Relaxed surfaces of Zr6CuO (P-1)

Miller indices refer to the conventional cell with roughly a = 5.1 Å, b = 5.7 Å, c = 5.9 Å, alpha = 81.1°, beta = 66.4°, gamma = 89.4°. A slab's termination, or an adsorbate's site, needn't be the most stable one. Unless it was free, the lattice is the bulk crystal's, which may come from another functional.

A (121) slab (4 Cu, 4 O and 24 Zr atoms), relaxed in r2SCAN with the first 16 atoms held:
32
Lattice="6.03 0 0 0.7059 10.2462 0 0 0 23.0908" pbc="T T F"
Zr 2.894 7.097 9.99
Zr 0.849 2.47 10.063
Cu 4.535 1.064 10.3
Zr 3.904 4.01 10.333
O 4.888 6.187 10.3
Zr 5.873 8.365 10.268
Zr 2.897 9.905 10.538
Zr 0.853 5.278 10.611
Zr 5.945 0.621 12.48
Zr 4.606 6.24 12.552
Zr 2.894 1.889 12.758
Cu 2.262 4.834 12.79
Zr 1.631 7.78 12.823
O 2.615 9.957 12.79
Zr 5.949 3.429 13.028
Zr 4.61 9.048 13.101
Zr 5.241 3.372 7.516
O 1.194 2.429 7.734
Zr 3.895 8.856 7.728
Zr 2.192 4.533 7.899
Zr 0.297 0.305 8.032
Cu 1.232 7.871 8.006
Zr 3.162 1.556 8.135
Zr 5.192 6.109 8.099
Zr 3.636 4.342 14.956
Zr 2.312 10.036 14.992
Zr 0.471 5.593 15.059
Cu 6.271 8.273 15.085
Zr 4.606 1.366 15.192
O 5.604 3.469 15.357
Zr 3.609 7.288 15.363
Zr 1.556 2.527 15.574
